Relaxed structures: CaMgNbN3

Superlattices of CaMgNbN3 and CaMgTaN3 were built with (001) interfaces. Each has n planes of Nb and then n of Ta, and n was varied. Indices refer to the conventional cell of the ordered crystal (C2). Each stands free: its atoms and lattice relaxed, so the two kinds of layer share one in-plane lattice. The two pure crystals are given unstrained, in the same structure.

CaMgNbN3 (C2), relaxed in HSE06 (VASP):
{"group": "C2", "cell": {"a": 9.992, "b": 6.451, "c": 5.832, "beta": 117.54}, "sites": [["Ca", "4c", 0.1662, 0.9183, 0.3264], ["Mg", "4c", 0.1651, 0.0842, 0.8362], ["N", "2a", 0, 0.1228, 0], ["N", "2b", 0, 0.8819, 0.5], ["N", "4c", 0.1426, 0.5621, 0.3139], ["N", "4c", 0.1498, 0.4336, 0.8229], ["Nb", "2a", 0, 0.4157, 0], ["Nb", "2b", 0, 0.5831, 0.5]]}

Ca2Mg2TaNbN6 (C2), 1 + 1 superlattice, relaxed in PBEsol (VASP):
{"group": "C2", "cell": {"a": 9.919, "b": 6.456, "c": 5.812, "beta": 117.05}, "sites": [["Ca", "4c", 0.1663, 0.9187, 0.8254], ["Mg", "4c", 0.1647, 0.0829, 0.3337], ["N", "2a", 0, 0.8832, 0], ["N", "2b", 0, 0.1193, 0.5], ["N", "4c", 0.1455, 0.5634, 0.8154], ["N", "4c", 0.1495, 0.4337, 0.3245], ["Nb", "2a", 0, 0.5836, 0], ["Ta", "2b", 0, 0.4164, 0.5]]}

Ca2Mg2TaNbN6 (C2), 1 + 1 superlattice, relaxed in r2SCAN (VASP):
{"group": "C2", "cell": {"a": 9.98, "b": 6.481, "c": 5.845, "beta": 117.18}, "sites": [["Ca", "4c", 0.1664, 0.9186, 0.8255], ["Mg", "4c", 0.1649, 0.0833, 0.3352], ["N", "2a", 0, 0.8827, 0], ["N", "2b", 0, 0.1203, 0.5], ["N", "4c", 0.145, 0.5628, 0.8139], ["N", "4c", 0.1495, 0.4337, 0.3248], ["Nb", "2a", 0, 0.584, 0], ["Ta", "2b", 0, 0.4161, 0.5]]}

Ca2Mg2TaNbN6 (P1), 2 + 2 superlattice, relaxed in PBEsol (VASP):
24
Lattice="5.9244 0.0029 0.0072 -2.419 5.408 -0.0059 -2.0622 -2.5024 10.3391" pbc="T T T"
N 3.025 2.364 0.339
Ca -1.491 4.182 0.388
N 4.949 -0.257 1.289
Nb 1.48 3.525 1.288
Ca 3.295 1.081 2.198
N -0.215 4.467 2.242
Mg 0.352 0.405 3.022
N 1.48 2.378 2.973
N -1.26 1.731 3.871
Ta -0.219 3.341 3.875
Mg 2.797 2.667 4.749
N 0.618 -0.916 4.787
N 0.795 3.813 5.514
Ca -1.305 0.22 5.558
Ta 1.666 -0.444 6.475
N 2.733 1.194 6.478
N -0.008 0.491 7.407
Ca 1.069 2.525 7.364
N 1.671 -1.598 8.142
Mg -1.883 1.87 8.177
N -3.497 3.2 9.045
Nb -0.056 -0.609 9.053
Mg 2.956 -1.281 9.903
N -1.633 0.553 9.949

Ca2Mg2TaNbN6 (P1), 2 + 2 superlattice, relaxed in r2SCAN (VASP):
24
Lattice="5.9598 -0.0049 0.0004 -2.4405 5.4366 -0.0006 -2.0833 -2.5068 10.3829" pbc="T T T"
N 3.034 2.372 0.334
Ca -1.506 4.204 0.395
N 4.974 -0.265 1.285
Nb 1.485 3.543 1.289
Ca 3.309 1.083 2.204
N -0.228 4.487 2.265
Mg 0.352 0.41 3.044
N 1.481 2.39 2.989
N -1.27 1.748 3.891
Ta -0.226 3.355 3.891
N 0.616 -0.92 4.807
Mg 2.816 2.678 4.76
N 0.779 3.835 5.535
Ca -1.32 0.223 5.583
Ta 1.671 -0.445 6.496
N 2.737 1.196 6.5
N -0.016 0.491 7.443
Ca 1.061 2.537 7.392
N 1.673 -1.603 8.172
Mg -1.91 1.886 8.22
Nb -0.061 -0.612 9.086
N -3.532 3.229 9.087
Mg 2.972 -1.286 9.933
N -1.657 0.565 9.992

CaMgTaN3 (C2), relaxed in PBEsol (VASP):
{"group": "C2", "cell": {"a": 9.939, "b": 6.456, "c": 5.81, "beta": 117.13}, "sites": [["Ca", "4c", 0.1661, 0.9185, 0.3249], ["Mg", "4c", 0.1637, 0.0824, 0.8325], ["N", "2a", 0, 0.1196, 0], ["N", "2b", 0, 0.8853, 0.5], ["N", "4c", 0.1444, 0.5631, 0.3174], ["N", "4c", 0.15, 0.4339, 0.8257], ["Ta", "2a", 0, 0.4161, 0], ["Ta", "2b", 0, 0.5832, 0.5]]}

CaMgTaN3 (C2), relaxed in r2SCAN (VASP):
{"group": "C2", "cell": {"a": 10.003, "b": 6.481, "c": 5.839, "beta": 117.3}, "sites": [["Ca", "4c", 0.1663, 0.9182, 0.3251], ["Mg", "4c", 0.1634, 0.0828, 0.8338], ["N", "2a", 0, 0.1207, 0], ["N", "2b", 0, 0.8847, 0.5], ["N", "4c", 0.1435, 0.5626, 0.3164], ["N", "4c", 0.1499, 0.4339, 0.8258], ["Ta", "2a", 0, 0.4159, 0], ["Ta", "2b", 0, 0.5837, 0.5]]}
